Relaxed structures from a DFT study of W at the Σ5 (001) twist grain boundary in bcc Mo

They can include metastable forms and reference structures, such as a clean host or a free molecule. Learned potentials proposed many of the starting structures, and made any amorphous part.

A slab (Mo163W), relaxed in r2SCAN with the first 32 atoms held:
164
Lattice="9.9636 0 0 0 9.9636 0 0 0 38.3" pbc="T T F"
Mo 6.091 0.108 15.738
Mo 8.925 0.887 15.743
Mo 5.013 2.987 15.703
Mo 1.109 5.09 15.738
Mo 3.943 5.869 15.743
Mo 0.031 7.969 15.703
Mo 1.841 2.189 15.95
Mo 8.189 3.787 15.952
Mo 6.823 7.171 15.95
Mo 3.207 8.769 15.952
Mo 3.747 1.057 17.239
Mo 6.282 4.921 17.241
Mo 8.729 6.039 17.239
Mo 1.3 9.903 17.241
Mo 6.525 2.136 17.725
Mo 3.495 3.86 17.706
Mo 1.543 7.118 17.725
Mo 8.477 8.842 17.706
Mo 9.441 1.721 18.032
Mo 0.591 4.265 18.031
Mo 4.458 6.703 18.032
Mo 5.572 9.247 18.031
Mo 1.653 2.368 19.405
Mo 8.374 3.621 19.4
Mo 6.635 7.35 19.405
Mo 3.392 8.603 19.4
Mo 7.506 0.505 19.589
Mo 4.61 1.551 19.585
Mo 5.417 4.436 19.588
Mo 2.524 5.487 19.589
Mo 9.592 6.533 19.585
Mo 0.435 9.418 19.588
Mo 9.113 1.216 6.499
Mo 1.91 1.771 6.504
Mo 5.126 3.204 6.5
Mo 7.892 3.767 6.504
Mo 1.122 5.196 6.486
Mo 3.901 5.756 6.493
Mo 7.109 7.182 6.505
Mo 9.886 7.745 6.495
Mo 3.124 9.166 6.505
Mo 5.889 9.738 6.5
Mo 4.021 1.002 7.942
Mo 6.997 1.975 7.94
Mo 0.037 3 7.942
Mo 3.009 3.967 7.936
Mo 6.013 4.995 7.942
Mo 8.991 5.959 7.944
W 2.033 6.994 7.948
Mo 5.004 7.952 7.94
Mo 8.005 8.976 7.938
Mo 1.016 9.949 7.945
Mo 8.998 0.993 9.537
Mo 2.022 1.987 9.549
Mo 5.014 2.989 9.531
Mo 7.999 3.979 9.549
Mo 1.028 4.986 9.536
Mo 4.015 5.969 9.538
Mo 0.025 7.967 9.536
Mo 6.005 9.962 9.537
Mo 7.005 6.975 9.55
Mo 3.02 8.97 9.553
Mo 4.013 0.998 11.111
Mo 7.002 1.993 11.098
Mo 0.031 2.986 11.099
Mo 3.02 3.979 11.097
Mo 6.014 4.98 11.11
Mo 8.992 5.975 11.111
Mo 2.022 6.976 11.097
Mo 5.013 7.968 11.1
Mo 8.003 8.963 11.099
Mo 1.03 9.961 11.111
Mo 6.007 0.006 12.675
Mo 9 0.987 12.675
Mo 2.014 1.994 12.72
Mo 5.014 2.99 12.664
Mo 8.012 3.978 12.721
Mo 1.026 4.991 12.673
Mo 4.018 5.966 12.674
Mo 6.996 6.979 12.722
Mo 0.03 7.967 12.665
Mo 3.03 8.963 12.721
Mo 7.005 2.012 14.23
Mo 0.033 2.988 14.223
Mo 3.025 3.965 14.229
Mo 2.022 6.993 14.23
Mo 5.014 7.97 14.224
Mo 8.006 8.946 14.231
Mo 1.071 0.009 14.26
Mo 3.976 0.984 14.26
Mo 6.051 4.989 14.261
Mo 8.959 5.968 14.261
Mo 2.523 0.504 21.051
Mo 9.501 1.536 21.055
Mo 6.527 2.494 21.066
Mo 3.499 3.496 21.064
Mo 0.528 4.455 21.054
Mo 7.504 5.486 21.051
Mo 4.519 6.518 21.054
Mo 1.545 7.476 21.066
Mo 8.481 8.478 21.064
Mo 5.51 9.437 21.055
Mo 1.528 2.488 22.621
Mo 8.5 3.503 22.622
Mo 6.51 7.47 22.621
Mo 3.518 8.485 22.622
Mo 7.503 0.505 22.658
Mo 4.518 1.502 22.659
Mo 5.509 4.49 22.658
Mo 2.522 5.487 22.658
Mo 9.499 6.484 22.659
Mo 0.527 9.472 22.658
Mo 2.521 0.503 24.197
Mo 9.497 1.506 24.197
Mo 6.512 2.498 24.196
Mo 3.518 3.491 24.203
Mo 0.531 4.49 24.196
Mo 7.503 5.485 24.197
Mo 4.515 6.488 24.197
Mo 1.53 7.48 24.196
Mo 8.5 8.473 24.203
Mo 5.513 9.472 24.197
Mo 7.502 0.508 25.804
Mo 4.522 1.503 25.803
Mo 1.528 2.497 25.782
Mo 8.497 3.492 25.796
Mo 5.512 4.489 25.803
Mo 2.52 5.49 25.804
Mo 9.504 6.485 25.803
Mo 6.51 7.479 25.782
Mo 3.516 8.474 25.796
Mo 0.53 9.471 25.803
Mo 2.522 0.495 27.345
Mo 9.487 1.502 27.342
Mo 6.509 2.498 27.317
Mo 3.53 3.493 27.345
Mo 0.53 4.501 27.341
Mo 7.504 5.477 27.345
Mo 4.505 6.484 27.342
Mo 1.527 7.48 27.318
Mo 8.511 8.475 27.345
Mo 5.512 9.483 27.341
Mo 1.527 2.497 28.9
Mo 6.508 7.478 28.9
Mo 7.484 0.514 28.982
Mo 4.525 1.522 28.984
Mo 8.493 3.476 28.983
Mo 5.532 4.481 28.982
Mo 2.503 5.496 28.982
Mo 9.507 6.504 28.984
Mo 3.511 8.457 28.983
Mo 0.55 9.464 28.982
Mo 6.511 2.5 30.324
Mo 1.528 7.481 30.324
Mo 2.536 0.636 30.422
Mo 9.626 1.489 30.421
Mo 3.389 3.51 30.424
Mo 0.516 4.362 30.42
Mo 7.518 5.617 30.422
Mo 4.645 6.47 30.421
Mo 8.37 8.491 30.424
Mo 5.498 9.344 30.42
Mo 1.526 2.501 31.806
Mo 6.508 7.482 31.806

A slab (Mo163W), relaxed in r2SCAN with the first 32 atoms held:
164
Lattice="9.9636 0 0 0 9.9636 0 0 0 38.3" pbc="T T F"
Mo 6.091 0.108 15.738
Mo 8.925 0.887 15.743
Mo 5.013 2.987 15.703
Mo 1.109 5.09 15.738
Mo 3.943 5.869 15.743
Mo 0.031 7.969 15.703
Mo 1.841 2.189 15.95
Mo 8.189 3.787 15.952
Mo 6.823 7.171 15.95
Mo 3.207 8.769 15.952
Mo 3.747 1.057 17.239
Mo 6.282 4.921 17.241
Mo 8.729 6.039 17.239
Mo 1.3 9.903 17.241
Mo 6.525 2.136 17.725
Mo 3.495 3.86 17.706
Mo 1.543 7.118 17.725
Mo 8.477 8.842 17.706
Mo 9.441 1.721 18.032
Mo 0.591 4.265 18.031
Mo 4.458 6.703 18.032
Mo 5.572 9.247 18.031
Mo 1.653 2.368 19.405
Mo 8.374 3.621 19.4
Mo 6.635 7.35 19.405
Mo 3.392 8.603 19.4
Mo 7.506 0.505 19.589
Mo 4.61 1.551 19.585
Mo 5.417 4.436 19.588
Mo 2.524 5.487 19.589
Mo 9.592 6.533 19.585
Mo 0.435 9.418 19.588
Mo 8.78 1.11 6.5
Mo 2.246 1.885 6.505
Mo 4.795 3.101 6.502
Mo 8.228 3.879 6.504
Mo 0.806 5.09 6.501
Mo 4.245 5.869 6.501
Mo 6.788 7.08 6.504
Mo 0.257 7.858 6.502
Mo 2.805 9.074 6.504
Mo 6.235 9.849 6.5
Mo 1.018 0.008 7.944
Mo 4.033 0.987 7.944
Mo 6.994 1.999 7.941
Mo 0.049 2.98 7.94
Mo 3.009 3.99 7.943
Mo 6.026 4.974 7.946
Mo 8.989 5.984 7.946
Mo 2.042 6.968 7.943
Mo 5.002 7.979 7.94
Mo 8.02 8.959 7.942
Mo 6.014 0.001 9.538
Mo 9 0.994 9.538
Mo 5.012 2.988 9.535
Mo 8.008 3.983 9.549
Mo 1.026 4.986 9.538
Mo 4.024 5.973 9.538
Mo 7.006 6.976 9.549
Mo 0.038 7.971 9.535
Mo 2.029 1.992 9.55
Mo 3.021 8.967 9.55
Mo 4.016 0.996 11.11
Mo 7.006 1.994 11.098
Mo 0.035 2.988 11.098
Mo 3.024 3.982 11.099
Mo 6.018 4.98 11.109
Mo 8.996 5.979 11.109
Mo 2.026 6.977 11.099
Mo 5.016 7.97 11.098
Mo 8.008 8.964 11.098
Mo 1.034 9.962 11.11
Mo 6.013 0.007 12.674
Mo 9 0.988 12.675
Mo 2.018 1.996 12.721
Mo 5.014 2.99 12.665
Mo 8.017 3.981 12.721
Mo 1.026 4.992 12.673
Mo 4.023 5.967 12.674
Mo 6.997 6.978 12.721
Mo 0.035 7.969 12.665
Mo 3.032 8.962 12.721
Mo 7.007 2.013 14.229
Mo 0.034 2.987 14.222
Mo 3.026 3.965 14.229
Mo 2.024 6.994 14.23
Mo 5.016 7.972 14.222
Mo 8.007 8.947 14.229
Mo 1.073 0.006 14.261
Mo 3.977 0.988 14.26
Mo 6.051 4.99 14.26
Mo 8.961 5.968 14.259
Mo 2.523 0.505 21.052
Mo 9.501 1.537 21.055
Mo 6.526 2.494 21.067
Mo 3.5 3.497 21.064
Mo 0.528 4.456 21.055
Mo 7.504 5.487 21.052
Mo 4.519 6.519 21.055
Mo 1.544 7.476 21.067
Mo 8.481 8.479 21.064
Mo 5.51 9.438 21.055
Mo 1.528 2.49 22.621
Mo 8.499 3.504 22.621
Mo 6.51 7.471 22.621
Mo 3.517 8.486 22.622
Mo 7.503 0.506 22.657
Mo 4.517 1.504 22.658
Mo 5.509 4.492 22.658
Mo 2.522 5.488 22.658
Mo 9.499 6.485 22.658
Mo 0.527 9.473 22.658
Mo 2.52 0.505 24.197
Mo 9.498 1.509 24.196
Mo 6.511 2.5 24.198
Mo 3.516 3.494 24.202
Mo 0.532 4.492 24.196
Mo 7.503 5.488 24.197
Mo 4.514 6.491 24.197
Mo 1.53 7.482 24.197
Mo 8.5 8.475 24.203
Mo 5.513 9.473 24.196
Mo 7.502 0.509 25.802
Mo 4.52 1.505 25.8
Mo 1.528 2.5 25.782
Mo 8.499 3.496 25.794
Mo 5.511 4.494 25.8
Mo 2.52 5.493 25.804
Mo 9.504 6.488 25.803
Mo 6.51 7.482 25.782
Mo 3.515 8.477 25.795
Mo 0.53 9.473 25.802
Mo 2.519 0.498 27.346
Mo 9.485 1.507 27.343
W 6.509 2.502 27.323
Mo 3.531 3.496 27.346
Mo 0.532 4.505 27.343
Mo 7.503 5.479 27.345
Mo 4.504 6.49 27.343
Mo 1.527 7.483 27.319
Mo 8.511 8.476 27.346
Mo 5.513 9.489 27.342
Mo 1.526 2.501 28.901
Mo 6.508 7.483 28.901
Mo 7.486 0.517 28.979
Mo 4.523 1.525 28.981
Mo 8.495 3.482 28.98
Mo 5.53 4.488 28.98
Mo 2.503 5.5 28.984
Mo 9.506 6.508 28.985
Mo 3.512 8.462 28.984
Mo 0.549 9.468 28.983
Mo 6.51 2.505 30.318
Mo 1.528 7.487 30.325
Mo 2.532 0.641 30.423
Mo 9.628 1.495 30.423
Mo 3.39 3.514 30.425
Mo 0.519 4.369 30.422
Mo 7.517 5.622 30.424
Mo 4.644 6.479 30.423
Mo 8.371 8.492 30.425
Mo 5.499 9.348 30.421
Mo 1.527 2.507 31.808
Mo 6.509 7.486 31.809

A slab (Mo163W), relaxed in r2SCAN with the first 32 atoms held:
164
Lattice="9.9636 0 0 0 9.9636 0 0 0 38.3" pbc="T T F"
Mo 6.091 0.108 15.738
Mo 8.925 0.887 15.743
Mo 5.013 2.987 15.703
Mo 1.109 5.09 15.738
Mo 3.943 5.869 15.743
Mo 0.031 7.969 15.703
Mo 1.841 2.189 15.95
Mo 8.189 3.787 15.952
Mo 6.823 7.171 15.95
Mo 3.207 8.769 15.952
Mo 3.747 1.057 17.239
Mo 6.282 4.921 17.241
Mo 8.729 6.039 17.239
Mo 1.3 9.903 17.241
Mo 6.525 2.136 17.725
Mo 3.495 3.86 17.706
Mo 1.543 7.118 17.725
Mo 8.477 8.842 17.706
Mo 9.441 1.721 18.032
Mo 0.591 4.265 18.031
Mo 4.458 6.703 18.032
Mo 5.572 9.247 18.031
Mo 1.653 2.368 19.405
Mo 8.374 3.621 19.4
Mo 6.635 7.35 19.405
Mo 3.392 8.603 19.4
Mo 7.506 0.505 19.589
Mo 4.61 1.551 19.585
Mo 5.417 4.436 19.588
Mo 2.524 5.487 19.589
Mo 9.592 6.533 19.585
Mo 0.435 9.418 19.588
Mo 8.78 1.109 6.5
Mo 2.246 1.884 6.504
Mo 4.793 3.099 6.502
Mo 8.227 3.881 6.504
Mo 0.806 5.091 6.501
Mo 4.243 5.867 6.501
Mo 6.786 7.078 6.504
Mo 0.256 7.859 6.502
Mo 2.804 9.074 6.504
Mo 6.233 9.849 6.5
Mo 1.017 0.007 7.944
Mo 4.032 0.987 7.944
Mo 6.993 1.999 7.941
Mo 0.048 2.98 7.94
Mo 3.008 3.99 7.943
Mo 6.025 4.974 7.946
Mo 8.988 5.984 7.946
Mo 2.041 6.968 7.943
Mo 5.001 7.979 7.94
Mo 8.02 8.959 7.941
Mo 6.014 0.001 9.538
Mo 8.999 0.994 9.538
Mo 5.012 2.988 9.534
Mo 8.007 3.983 9.549
Mo 1.026 4.986 9.538
Mo 4.023 5.973 9.538
Mo 7.006 6.976 9.549
Mo 0.037 7.971 9.535
Mo 2.028 1.992 9.55
Mo 3.021 8.967 9.55
Mo 4.015 0.996 11.111
Mo 7.005 1.994 11.098
Mo 0.034 2.988 11.098
Mo 3.024 3.982 11.099
Mo 6.017 4.98 11.109
Mo 8.995 5.979 11.109
Mo 2.025 6.977 11.099
Mo 5.015 7.97 11.098
Mo 8.008 8.964 11.098
Mo 1.034 9.962 11.111
Mo 6.013 0.007 12.674
Mo 9 0.988 12.675
Mo 2.018 1.996 12.721
Mo 5.014 2.99 12.665
Mo 8.016 3.981 12.721
Mo 1.026 4.992 12.673
Mo 4.023 5.967 12.674
Mo 6.996 6.978 12.721
Mo 0.035 7.969 12.665
Mo 3.032 8.962 12.721
Mo 7.006 2.013 14.229
Mo 0.034 2.987 14.222
Mo 3.026 3.965 14.23
Mo 2.024 6.994 14.23
Mo 5.016 7.972 14.222
Mo 8.007 8.947 14.229
Mo 1.073 0.006 14.261
Mo 3.977 0.988 14.26
Mo 6.051 4.99 14.26
Mo 8.961 5.968 14.259
Mo 2.522 0.504 21.052
Mo 9.501 1.537 21.055
Mo 6.526 2.494 21.066
Mo 3.499 3.496 21.064
Mo 0.528 4.455 21.054
Mo 7.504 5.486 21.051
Mo 4.519 6.518 21.054
Mo 1.544 7.476 21.066
Mo 8.481 8.478 21.064
Mo 5.51 9.437 21.055
Mo 1.528 2.488 22.621
Mo 8.499 3.503 22.622
Mo 6.51 7.47 22.621
Mo 3.517 8.485 22.621
Mo 7.503 0.505 22.657
Mo 4.517 1.502 22.658
Mo 5.508 4.49 22.657
Mo 2.521 5.487 22.658
Mo 9.499 6.484 22.658
Mo 0.527 9.472 22.658
Mo 2.52 0.503 24.197
Mo 9.496 1.506 24.197
Mo 6.511 2.498 24.195
Mo 3.517 3.491 24.203
Mo 0.531 4.49 24.196
Mo 7.502 5.485 24.197
Mo 4.514 6.488 24.196
Mo 1.529 7.48 24.195
Mo 8.499 8.473 24.202
Mo 5.512 9.472 24.196
Mo 7.5 0.507 25.803
Mo 4.522 1.503 25.802
Mo 1.527 2.497 25.782
Mo 8.496 3.492 25.795
Mo 5.512 4.49 25.801
Mo 2.519 5.491 25.803
Mo 9.502 6.486 25.801
Mo 6.509 7.479 25.782
Mo 3.516 8.473 25.794
Mo 0.529 9.47 25.802
Mo 2.522 0.495 27.343
Mo 9.485 1.502 27.341
Mo 6.508 2.498 27.317
Mo 3.529 3.494 27.344
Mo 0.529 4.502 27.34
Mo 7.503 5.477 27.344
Mo 4.505 6.484 27.342
Mo 1.526 7.48 27.317
Mo 8.51 8.475 27.344
Mo 5.511 9.483 27.341
W 1.525 2.497 28.894
Mo 6.507 7.479 28.899
Mo 7.482 0.515 28.982
Mo 4.522 1.523 28.986
Mo 8.493 3.474 28.985
Mo 5.532 4.482 28.981
Mo 2.501 5.495 28.984
Mo 9.506 6.505 28.984
Mo 3.51 8.457 28.982
Mo 0.55 9.465 28.984
Mo 6.508 2.499 30.323
Mo 1.527 7.482 30.323
Mo 2.54 0.629 30.428
Mo 9.619 1.483 30.427
Mo 3.393 3.514 30.429
Mo 0.509 4.368 30.426
Mo 7.515 5.618 30.421
Mo 4.644 6.471 30.42
Mo 8.37 8.49 30.423
Mo 5.497 9.344 30.419
Mo 1.525 2.5 31.802
Mo 6.507 7.483 31.805

A slab (Mo163W), relaxed in r2SCAN with the first 32 atoms held:
164
Lattice="9.9636 0 0 0 9.9636 0 0 0 38.3" pbc="T T F"
Mo 6.091 0.108 15.738
Mo 8.925 0.887 15.743
Mo 5.013 2.987 15.703
Mo 1.109 5.09 15.738
Mo 3.943 5.869 15.743
Mo 0.031 7.969 15.703
Mo 1.841 2.189 15.95
Mo 8.189 3.787 15.952
Mo 6.823 7.171 15.95
Mo 3.207 8.769 15.952
Mo 3.747 1.057 17.239
Mo 6.282 4.921 17.241
Mo 8.729 6.039 17.239
Mo 1.3 9.903 17.241
Mo 6.525 2.136 17.725
Mo 3.495 3.86 17.706
Mo 1.543 7.118 17.725
Mo 8.477 8.842 17.706
Mo 9.441 1.721 18.032
Mo 0.591 4.265 18.031
Mo 4.458 6.703 18.032
Mo 5.572 9.247 18.031
Mo 1.653 2.368 19.405
Mo 8.374 3.621 19.4
Mo 6.635 7.35 19.405
Mo 3.392 8.603 19.4
Mo 7.506 0.505 19.589
Mo 4.61 1.551 19.585
Mo 5.417 4.436 19.588
Mo 2.524 5.487 19.589
Mo 9.592 6.533 19.585
Mo 0.435 9.418 19.588
Mo 8.782 1.109 6.5
Mo 2.246 1.885 6.504
Mo 4.795 3.099 6.502
Mo 8.227 3.881 6.504
Mo 0.809 5.09 6.502
Mo 4.243 5.867 6.501
Mo 6.788 7.077 6.504
Mo 0.257 7.859 6.502
Mo 2.806 9.074 6.504
Mo 6.234 9.849 6.5
Mo 1.018 0.007 7.944
Mo 4.033 0.987 7.944
Mo 6.995 1.999 7.941
Mo 0.049 2.98 7.94
Mo 3.01 3.99 7.943
Mo 6.026 4.974 7.945
Mo 8.989 5.984 7.945
Mo 2.042 6.968 7.943
Mo 5.003 7.979 7.939
Mo 8.021 8.959 7.941
Mo 6.015 0.001 9.538
Mo 9 0.994 9.538
Mo 2.029 1.991 9.55
Mo 5.013 2.988 9.534
Mo 8.008 3.983 9.549
Mo 1.027 4.985 9.538
Mo 4.024 5.973 9.538
Mo 7.007 6.976 9.549
Mo 0.038 7.971 9.534
Mo 3.022 8.967 9.55
Mo 4.016 0.996 11.11
Mo 7.006 1.994 11.098
Mo 0.035 2.988 11.098
Mo 3.025 3.982 11.099
Mo 6.018 4.98 11.109
Mo 8.996 5.979 11.109
Mo 2.026 6.977 11.099
Mo 5.016 7.97 11.098
Mo 8.008 8.964 11.098
Mo 1.035 9.962 11.11
Mo 6.013 0.007 12.674
Mo 9.001 0.988 12.675
Mo 2.018 1.996 12.721
Mo 5.015 2.99 12.665
Mo 8.017 3.981 12.721
Mo 1.027 4.992 12.673
Mo 4.024 5.967 12.674
Mo 6.997 6.978 12.721
Mo 0.035 7.969 12.665
Mo 3.032 8.962 12.721
Mo 7.007 2.013 14.229
Mo 0.034 2.987 14.222
Mo 3.026 3.965 14.229
Mo 2.024 6.994 14.23
Mo 5.016 7.972 14.222
Mo 8.007 8.947 14.229
Mo 1.073 0.006 14.261
Mo 3.977 0.988 14.26
Mo 6.052 4.99 14.26
Mo 8.962 5.968 14.259
Mo 2.522 0.505 21.051
Mo 9.5 1.538 21.055
Mo 6.526 2.495 21.066
Mo 3.499 3.497 21.064
Mo 0.528 4.457 21.054
Mo 7.504 5.487 21.051
Mo 4.519 6.52 21.054
Mo 1.544 7.477 21.066
Mo 8.481 8.48 21.064
Mo 5.51 9.438 21.054
Mo 1.528 2.491 22.621
Mo 8.499 3.506 22.621
Mo 6.51 7.473 22.62
Mo 3.517 8.488 22.622
Mo 7.503 0.508 22.657
Mo 4.517 1.505 22.657
Mo 5.509 4.493 22.657
Mo 2.521 5.49 22.657
Mo 9.498 6.487 22.658
Mo 0.527 9.475 22.657
Mo 2.52 0.507 24.196
Mo 9.496 1.511 24.196
Mo 6.511 2.503 24.195
Mo 3.517 3.496 24.201
Mo 0.53 4.494 24.196
Mo 7.502 5.489 24.197
Mo 4.514 6.493 24.196
Mo 1.529 7.484 24.195
Mo 8.498 8.478 24.202
Mo 5.512 9.476 24.195
Mo 7.501 0.513 25.803
Mo 4.52 1.508 25.802
Mo 1.528 2.503 25.781
Mo 8.497 3.497 25.795
Mo 5.51 4.495 25.801
Mo 2.52 5.496 25.803
Mo 9.503 6.491 25.801
Mo 6.508 7.486 25.781
Mo 3.514 8.479 25.795
Mo 0.529 9.475 25.801
Mo 2.52 0.502 27.344
Mo 9.488 1.507 27.339
Mo 6.508 2.504 27.317
Mo 3.529 3.5 27.344
Mo 0.529 4.508 27.34
Mo 7.502 5.485 27.343
Mo 4.504 6.491 27.341
Mo 1.526 7.487 27.316
Mo 8.51 8.482 27.344
Mo 5.51 9.49 27.34
Mo 1.527 2.504 28.9
Mo 6.507 7.487 28.9
Mo 7.482 0.523 28.983
Mo 4.523 1.531 28.983
W 8.494 3.482 28.975
Mo 5.533 4.488 28.982
Mo 2.502 5.504 28.98
Mo 9.505 6.51 28.984
Mo 3.509 8.465 28.981
Mo 0.547 9.471 28.981
Mo 6.501 2.504 30.331
Mo 1.522 7.491 30.321
Mo 2.534 0.645 30.42
Mo 9.623 1.505 30.422
Mo 3.388 3.52 30.422
Mo 0.515 4.375 30.427
Mo 7.519 5.626 30.424
Mo 4.645 6.478 30.42
Mo 8.366 8.5 30.422
Mo 5.493 9.352 30.418
Mo 1.523 2.512 31.806
Mo 6.502 7.496 31.806
